Relaxed structures from a DFT study of the ligand transfer F* + Sn(acac)2 → acac* + SnF(acac), which hands acac to a top In atom (originally bonded to 6 F) on InF3(01-12)

They can include metastable forms and reference structures, such as a clean host or a free molecule. Learned potentials proposed many of the starting structures, and made any amorphous part.

A slab (C10F72H14In24O4Sn), relaxed in r2SCAN+rVV10 with the first 24 atoms held:
125
Lattice="11.4597 0 0 5.7299 10.2496 0 0 0 30" pbc="T T F"
F 4.925 1.24 6.003
F 10.655 1.24 6.003
F 7.801 6.435 6
F 13.531 6.436 6
F 10.554 8.828 6.565
F 16.284 8.828 6.565
F 7.689 9.105 6.56
F 13.419 9.105 6.56
F 5.389 3.709 6.727
F 11.118 3.709 6.727
F 2.524 3.971 6.723
F 8.254 3.971 6.723
In 0.406 0.037 7.272
In 6.136 0.037 7.272
F 1.966 1.437 7.312
F 7.696 1.437 7.312
In 3.796 2.465 7.317
In 9.526 2.465 7.317
In 6.662 5.218 7.319
In 12.392 5.218 7.319
F 4.825 6.239 7.313
F 10.555 6.239 7.314
In 9 7.645 7.278
In 14.73 7.645 7.277
F 4.715 0.983 8.473
F 10.472 1.007 8.485
F 7.549 6.742 8.458
F 13.293 6.704 8.466
F 9.614 8.414 9.11
F 12.48 9.527 9.104
F 6.77 9.572 9.126
F 3.76 3.399 9.169
F 9.444 3.377 9.171
F 12.37 4.29 9.175
F 15.355 8.296 9.172
F 6.566 4.413 9.252
F 2.978 0.916 10.506
F 8.726 0.897 10.514
F 11.578 6.789 10.493
F 5.964 1.784 10.59
F 11.694 1.791 10.698
F 14.549 5.934 10.662
F 8.73 5.963 10.666
F 5.878 6.811 10.746
In 6.932 0.014 11.041
In 4.1 2.57 11.044
In 9.799 7.677 11.045
In 1.216 0.012 11.094
In 9.82 2.572 11.063
In 12.68 5.119 11.067
In 6.932 5.103 11.226
In 15.518 7.68 11.207
F 10.808 4.338 11.502
F 16.582 9.425 11.534
F 8.034 3.42 11.645
F 2.332 3.462 11.633
F 13.682 8.55 11.585
F 8.033 8.584 11.631
F 10.871 9.371 11.581
F 5.131 4.218 11.759
F 7.188 0.779 12.949
F 4.357 1.654 12.905
F 1.484 0.733 13.038
F 9.956 1.889 13.032
F 12.968 5.965 12.953
F 10.088 6.905 12.96
F 7.242 5.718 13.209
F 4.264 6.969 13.162
F 12.036 3.534 13.639
F 15.154 9.429 13.881
F 6.594 3.226 13.971
F 3.442 3.977 14.336
F 12.166 8.69 14.323
F 9.247 9.306 14.268
F 6.258 8.652 14.374
In 4.806 2.436 14.747
In 13.134 4.937 14.75
In 7.758 0.025 14.769
In 10.568 2.693 14.845
F 9.196 4.229 14.83
In 10.424 7.714 14.801
In 7.495 10.196 14.933
In 7.182 4.866 15.129
In 4.406 7.83 15.096
F 11.502 6.076 15.362
F 3.074 1.544 15.474
F 6.019 0.907 15.55
F 11.55 1.03 15.55
F 8.874 1.628 15.568
F 5.741 6.254 15.554
F 14.371 6.362 15.602
F 8.549 6.752 15.563
F 12.037 3.667 16.115
F 5.555 3.712 16.183
F 14.243 8.98 16.176
F 10.235 8.212 16.809
O 5.354 8.478 16.923
O 7.79 9.603 16.925
H 7.127 2.215 17.118
O 7.93 4.832 17.221
Sn 8.635 7.071 17.698
H 2.654 1.792 17.902
C 8.34 3.793 17.897
C 5.165 9.04 18.031
C 7.36 10.195 17.994
C 7.395 2.655 18.076
O 10.441 5.907 18.069
C 10.603 4.711 18.445
H 6.464 3.034 18.504
C 9.6 3.717 18.467
H 12.71 4.986 18.483
H 14.897 7.877 18.505
H 14.637 9.608 18.498
C 2.56 0.952 18.596
C 6.151 9.892 18.596
H 3.556 0.512 18.682
H 7.824 1.888 18.718
H 12.191 3.311 18.824
C 15.346 8.828 18.785
H 9.86 2.783 18.946
C 11.962 4.364 18.971
H 0.193 0.113 19.544
H 2.221 1.312 19.566
H 15.509 8.881 19.861
H 11.983 4.583 20.044

A slab (C5F71H7In24O2), relaxed in r2SCAN+rVV10 with the first 24 atoms held:
109
Lattice="11.4597 0 0 5.7299 10.2496 0 0 0 30" pbc="T T F"
F 4.925 1.24 6.003
F 10.655 1.24 6.003
F 7.801 6.435 6
F 13.531 6.436 6
F 10.554 8.828 6.565
F 16.284 8.828 6.565
F 7.689 9.105 6.56
F 13.419 9.105 6.56
F 5.389 3.709 6.727
F 11.118 3.709 6.727
F 2.524 3.971 6.723
F 8.254 3.971 6.723
In 0.406 0.037 7.272
In 6.136 0.037 7.272
F 1.966 1.437 7.312
F 7.696 1.437 7.312
In 3.796 2.465 7.317
In 9.526 2.465 7.317
In 6.662 5.218 7.319
In 12.392 5.218 7.319
F 4.825 6.239 7.313
F 10.555 6.239 7.314
In 9 7.645 7.278
In 14.73 7.645 7.277
F 4.725 0.991 8.481
F 10.464 0.995 8.483
F 7.563 6.712 8.464
F 13.27 6.732 8.459
F 15.364 8.378 9.117
F 6.769 9.556 9.115
F 12.506 9.592 9.122
F 3.732 3.35 9.191
F 9.453 3.34 9.203
F 6.617 4.319 9.196
F 12.344 4.3 9.181
F 9.613 8.346 9.151
F 5.859 6.793 10.532
F 2.993 0.887 10.566
F 8.751 0.881 10.629
F 14.54 5.909 10.563
F 11.57 6.769 10.568
F 5.976 1.776 10.689
F 11.674 1.764 10.713
F 8.779 5.942 10.665
In 4.105 2.555 11.09
In 9.823 2.585 11.12
In 6.933 5.119 11.108
In 12.696 5.106 11.075
In 9.801 7.672 11.143
In 15.518 7.653 11.079
In 6.937 10.239 11.075
In 12.677 10.245 11.102
F 13.651 8.455 11.456
F 5.096 4.297 11.592
F 10.852 4.308 11.607
F 7.971 8.534 11.609
F 16.603 9.348 11.57
F 10.856 9.403 11.569
F 2.325 3.439 11.654
F 8.049 3.475 11.687
F 1.424 0.669 13.042
F 4.272 1.805 13.04
F 13.097 5.848 12.975
F 7.203 5.901 13.036
F 4.413 6.818 12.966
F 7.126 0.672 13.071
F 9.953 1.87 13.09
F 10.073 7.008 13.084
F 12.102 3.373 13.742
F 14.872 9.185 13.67
F 6.354 3.454 13.755
F 9.314 9.312 14.04
F 12.071 8.642 14.712
F 6.113 8.764 14.694
F 3.43 3.975 14.822
In 13.02 4.9 14.825
In 4.319 7.699 14.831
In 4.903 2.489 14.897
In 10.581 2.596 14.937
In 7.194 4.994 14.898
In 13.485 10.141 14.896
In 7.648 10.202 14.899
F 9.025 3.973 14.98
In 10.184 7.717 15.078
F 11.294 5.952 15.171
F 8.463 6.506 15.512
F 14.217 6.454 15.496
F 3.269 1.415 15.623
F 9.013 1.383 15.629
F 5.632 6.267 15.553
F 6.144 0.991 15.65
F 11.796 1.059 15.662
F 6.067 3.736 16.201
F 11.892 3.693 16.217
F 14.735 8.956 16.177
O 8.495 9.002 16.433
O 10.859 7.812 17.088
H 6.044 8.008 17.4
H 6.273 9.751 17.548
C 8.062 8.561 17.566
C 6.626 8.783 17.908
C 10.248 7.583 18.177
C 8.897 7.875 18.434
H 11.427 5.981 18.898
H 6.442 8.697 18.975
C 11.084 6.956 19.251
H 8.488 7.57 19.386
H 11.976 7.566 19.404
H 10.548 6.841 20.189

A slab (C10F72H14In24O4Sn), relaxed in r2SCAN+rVV10 with the first 24 atoms held:
125
Lattice="11.4597 0 0 5.7299 10.2496 0 0 0 30" pbc="T T F"
F 4.925 1.24 6.003
F 10.655 1.24 6.003
F 7.801 6.435 6
F 13.531 6.436 6
F 10.554 8.828 6.565
F 16.284 8.828 6.565
F 7.689 9.105 6.56
F 13.419 9.105 6.56
F 5.389 3.709 6.727
F 11.118 3.709 6.727
F 2.524 3.971 6.723
F 8.254 3.971 6.723
In 0.406 0.037 7.272
In 6.136 0.037 7.272
F 1.966 1.437 7.312
F 7.696 1.437 7.312
In 3.796 2.465 7.317
In 9.526 2.465 7.317
In 6.662 5.218 7.319
In 12.392 5.218 7.319
F 4.825 6.239 7.313
F 10.555 6.239 7.314
In 9 7.645 7.278
In 14.73 7.645 7.277
F 4.717 0.985 8.474
F 10.471 1.005 8.486
F 7.548 6.742 8.458
F 13.292 6.705 8.465
F 9.614 8.412 9.113
F 12.479 9.53 9.106
F 6.772 9.566 9.121
F 3.758 3.393 9.173
F 9.448 3.376 9.17
F 12.37 4.289 9.175
F 6.57 4.406 9.248
F 15.359 8.293 9.172
F 2.984 0.911 10.514
F 8.73 0.887 10.52
F 11.578 6.783 10.492
F 5.963 1.774 10.603
F 11.702 1.787 10.691
F 14.549 5.927 10.656
F 8.741 5.955 10.654
F 5.882 6.803 10.745
In 6.936 0.006 11.048
In 9.8 7.671 11.047
In 1.218 0.005 11.087
In 4.102 2.569 11.051
In 9.827 2.564 11.057
In 12.682 5.116 11.069
In 6.941 5.095 11.219
In 15.521 7.672 11.206
F 10.814 4.328 11.508
F 16.588 9.416 11.538
F 8.038 3.405 11.635
F 2.337 3.463 11.643
F 13.68 8.536 11.577
F 8.031 8.576 11.63
F 10.873 9.363 11.589
F 5.136 4.22 11.755
F 4.343 1.669 12.924
F 1.476 0.733 13.031
F 7.185 0.753 12.964
F 9.972 1.88 13.025
F 12.964 5.963 12.957
F 10.106 6.903 12.962
F 7.294 5.704 13.189
F 4.254 6.96 13.156
F 12.051 3.532 13.643
F 15.139 9.395 13.88
F 6.592 3.221 13.954
F 9.238 9.296 14.231
F 3.432 3.968 14.41
F 6.243 8.659 14.433
F 12.179 8.668 14.395
In 7.772 0.018 14.791
In 4.821 2.434 14.768
In 10.576 2.693 14.837
F 9.223 4.243 14.814
In 13.121 4.948 14.76
In 10.408 7.712 14.81
In 7.509 10.205 14.92
In 7.209 4.847 15.114
In 4.405 7.802 15.105
F 11.479 6.073 15.382
F 5.689 6.163 15.425
F 11.559 1.038 15.545
F 3.111 1.501 15.506
F 8.874 1.65 15.548
F 8.513 6.76 15.549
F 6.034 0.901 15.562
F 14.324 6.394 15.613
F 12.039 3.666 16.125
F 5.611 3.674 16.207
F 14.321 9.034 16.217
F 10.125 8.298 16.782
O 7.605 9.562 16.919
O 5.301 8.163 17.031
H 7.201 2.236 17.133
O 7.947 4.846 17.214
H 1.923 1.957 17.7
Sn 8.549 7.123 17.685
C 8.392 3.834 17.908
C 7.12 10.177 17.949
C 7.494 2.658 18.091
O 10.398 6.036 18.061
C 5.099 8.751 18.126
H 14.51 8.193 18.296
H 3.198 0.963 18.383
C 2.122 1.147 18.41
H 12.711 5.06 18.363
C 9.647 3.822 18.5
C 10.605 4.858 18.472
H 6.569 2.997 18.564
C 5.992 9.731 18.624
H 7.97 1.889 18.695
C 15.365 8.364 18.948
H 9.937 2.907 18.998
C 11.973 4.602 19.022
H 12.182 3.543 19.137
H 1.813 1.459 19.406
H 15.601 7.42 19.451
H 5.73 10.226 19.55
H 15.125 9.105 19.709
H 12.052 5.096 19.995

A slab (C10F72H14In24O4Sn), relaxed in r2SCAN+rVV10 with the first 24 atoms held:
125
Lattice="11.4597 0 0 5.7299 10.2496 0 0 0 30" pbc="T T F"
F 4.925 1.24 6.003
F 10.655 1.24 6.003
F 7.801 6.435 6
F 13.531 6.436 6
F 10.554 8.828 6.565
F 16.284 8.828 6.565
F 7.689 9.105 6.56
F 13.419 9.105 6.56
F 5.389 3.709 6.727
F 11.118 3.709 6.727
F 2.524 3.971 6.723
F 8.254 3.971 6.723
In 0.406 0.037 7.272
In 6.136 0.037 7.272
F 1.966 1.437 7.312
F 7.696 1.437 7.312
In 3.796 2.465 7.317
In 9.526 2.465 7.317
In 6.662 5.218 7.319
In 12.392 5.218 7.319
F 4.825 6.239 7.313
F 10.555 6.239 7.314
In 9 7.645 7.278
In 14.73 7.645 7.277
F 4.716 0.984 8.473
F 10.47 1.005 8.485
F 7.548 6.743 8.458
F 13.292 6.705 8.466
F 9.614 8.412 9.112
F 12.48 9.529 9.105
F 6.772 9.567 9.122
F 3.759 3.395 9.172
F 9.448 3.377 9.17
F 12.371 4.292 9.177
F 6.568 4.409 9.249
F 15.357 8.293 9.173
F 2.983 0.916 10.511
F 8.729 0.893 10.516
F 11.579 6.788 10.494
F 5.962 1.78 10.598
F 11.699 1.79 10.689
F 14.548 5.933 10.661
F 8.737 5.961 10.658
F 5.88 6.808 10.747
In 6.934 0.011 11.043
In 4.101 2.573 11.05
In 9.8 7.676 11.048
In 1.217 0.01 11.086
In 9.825 2.569 11.059
In 12.681 5.12 11.07
In 6.938 5.1 11.221
In 15.52 7.677 11.21
F 10.812 4.334 11.506
F 16.587 9.422 11.537
F 8.036 3.412 11.635
F 2.334 3.465 11.641
F 13.68 8.545 11.582
F 8.031 8.582 11.629
F 10.872 9.37 11.586
F 5.135 4.222 11.757
F 4.349 1.669 12.919
F 1.476 0.74 13.029
F 7.186 0.765 12.957
F 9.968 1.887 13.027
F 12.965 5.967 12.958
F 10.102 6.906 12.963
F 7.282 5.711 13.194
F 4.256 6.968 13.162
F 12.045 3.54 13.644
F 15.145 9.407 13.885
F 6.596 3.227 13.958
F 9.235 9.299 14.233
F 3.433 3.973 14.391
F 6.244 8.663 14.428
F 12.171 8.679 14.372
In 7.766 0.025 14.781
In 4.82 2.441 14.762
In 10.574 2.698 14.841
F 9.218 4.246 14.824
In 13.124 4.951 14.76
In 10.409 7.717 14.809
In 7.507 10.211 14.918
In 7.203 4.858 15.118
In 4.403 7.814 15.111
F 11.486 6.082 15.384
F 11.559 1.043 15.546
F 3.107 1.513 15.495
F 8.874 1.648 15.549
F 5.701 6.189 15.457
F 8.517 6.764 15.55
F 6.03 0.907 15.557
F 14.336 6.388 15.615
F 12.043 3.67 16.125
F 5.6 3.687 16.202
F 14.292 9.023 16.206
F 10.138 8.295 16.784
O 7.629 9.579 16.919
O 5.301 8.229 17.023
H 7.209 2.231 17.124
O 7.94 4.853 17.218
H 1.988 1.969 17.725
Sn 8.553 7.128 17.686
C 8.381 3.837 17.908
C 7.158 10.195 17.955
C 7.48 2.664 18.084
O 10.395 6.032 18.072
C 5.118 8.797 18.132
H 14.48 8.57 18.344
H 3.257 0.949 18.377
C 2.185 1.147 18.422
H 12.704 5.062 18.38
H 6.545 3.006 18.533
C 9.636 3.818 18.499
C 10.598 4.85 18.476
C 6.029 9.759 18.634
H 7.944 1.901 18.705
C 15.377 8.423 18.948
H 9.924 2.899 18.992
C 11.965 4.585 19.023
H 12.176 3.523 19.112
H 15.438 7.355 19.172
H 1.894 1.452 19.426
H 5.783 10.244 19.569
H 15.309 8.984 19.878
H 12.04 5.052 20.01

A slab (C10F72H14In24O4Sn), relaxed in r2SCAN+rVV10 with the first 24 atoms held:
125
Lattice="11.4597 0 0 5.7299 10.2496 0 0 0 30" pbc="T T F"
F 4.925 1.24 6.003
F 10.655 1.24 6.003
F 7.801 6.435 6
F 13.531 6.436 6
F 10.554 8.828 6.565
F 16.284 8.828 6.565
F 7.689 9.105 6.56
F 13.419 9.105 6.56
F 5.389 3.709 6.727
F 11.118 3.709 6.727
F 2.524 3.971 6.723
F 8.254 3.971 6.723
In 0.406 0.037 7.272
In 6.136 0.037 7.272
F 1.966 1.437 7.312
F 7.696 1.437 7.312
In 3.796 2.465 7.317
In 9.526 2.465 7.317
In 6.662 5.218 7.319
In 12.392 5.218 7.319
F 4.825 6.239 7.313
F 10.555 6.239 7.314
In 9 7.645 7.278
In 14.73 7.645 7.277
F 4.727 0.992 8.478
F 10.472 1.009 8.489
F 7.533 6.744 8.456
F 13.283 6.716 8.458
F 9.623 8.402 9.112
F 12.477 9.549 9.121
F 6.779 9.594 9.133
F 3.728 3.36 9.19
F 9.454 3.37 9.176
F 6.602 4.323 9.19
F 12.366 4.305 9.189
F 15.343 8.313 9.168
F 8.714 0.894 10.544
F 11.604 6.792 10.518
F 3.001 0.904 10.569
F 8.782 5.94 10.567
F 5.866 6.815 10.631
F 5.961 1.777 10.657
F 11.709 1.78 10.724
F 14.519 5.949 10.655
In 6.927 0 11.076
In 4.103 2.578 11.09
In 9.829 2.561 11.063
In 6.95 5.115 11.093
In 12.68 5.111 11.097
In 9.809 7.657 11.05
In 6.959 10.247 11.118
In 15.526 7.673 11.195
F 10.819 4.318 11.535
F 8.059 3.46 11.638
F 5.107 4.31 11.598
F 8.02 8.535 11.599
F 13.687 8.54 11.602
F 10.863 9.354 11.605
F 16.593 9.411 11.554
F 2.343 3.475 11.702
F 10.131 6.814 12.935
F 7.145 0.714 13.022
F 4.317 1.752 12.997
F 9.938 1.857 13.026
F 7.322 5.863 13.001
F 12.971 5.887 13.021
F 1.485 0.675 13.083
F 4.288 6.946 13.133
F 6.391 3.393 13.714
F 12.019 3.473 13.694
F 15.112 9.344 13.903
F 9.179 9.16 14.188
F 6.266 8.608 14.49
F 12.068 8.604 14.468
F 3.453 3.922 14.743
In 7.221 4.941 14.85
In 13.082 4.874 14.829
In 10.307 7.563 14.828
In 13.451 10.159 14.831
In 4.918 2.445 14.856
In 10.545 2.582 14.87
F 9.132 4.095 14.901
In 7.558 10.152 14.981
In 4.4 7.761 15.108
F 5.597 6.052 15.373
F 3.24 1.392 15.548
F 11.459 6.011 15.487
F 8.488 6.54 15.475
F 6.048 0.879 15.611
F 11.587 0.961 15.566
F 8.879 1.507 15.571
F 14.282 6.373 15.6
F 6.146 3.614 16.17
F 11.978 3.574 16.162
F 14.288 8.926 16.24
F 9.987 8.268 16.743
O 5.317 8.146 17.015
O 7.621 9.591 17.029
H 1.645 2.023 17.638
H 13.178 6.11 17.854
Sn 8.5 7.397 18.019
C 7.036 10.225 18.004
C 5.102 8.678 18.137
H 12.212 4.7 18.336
H 14.482 8.361 18.338
H 2.979 1.203 18.447
C 1.893 1.285 18.409
O 10.25 6.171 18.452
C 12.552 5.685 18.647
C 5.937 9.695 18.663
C 11.379 6.595 18.857
C 15.383 8.214 18.935
H 4.031 7.139 19.102
H 1.499 1.631 19.363
O 9.407 8.776 19.382
H 13.17 5.621 19.544
C 11.601 7.841 19.465
H 5.38 0.643 19.586
H 17.078 10.177 19.577
C 10.651 8.831 19.698
H 12.613 8.053 19.778
H 15.293 8.724 19.893
C 11.072 10.112 20.352
H 12.053 10.039 20.819
H 4.596 0.165 21.087
